Relaxed crystal structures

V3CrC (C2/m), relaxed in r2SCAN:
{"group": "C2/m", "cell": {"a": 9.123, "b": 4.12, "c": 6.675, "beta": 112.48}, "sites": [["V", "4i", 0.1077, 0, 0.2172], ["V", "4i", 0.1383, 0, 0.6445], ["V", "4i", 0.3648, 0, 0.0698], ["Cr", "4i", 0.3806, 0, 0.5578], ["C", "4i", 0.1278, 0, 0.9346]]}

TiV5C4 (C2/m), relaxed in r2SCAN:
{"group": "C2/m", "cell": {"a": 12.668, "b": 2.927, "c": 5.9, "beta": 106.3}, "sites": [["Ti", "2a", 0, 0, 0], ["V", "2c", 0, 0, 0.5], ["V", "4i", 0.3275, 0, 0.6727], ["V", "4i", 0.3371, 0, 0.1484], ["C", "4i", 0.1727, 0, 0.0942], ["C", "4i", 0.4925, 0, 0.7345]]}
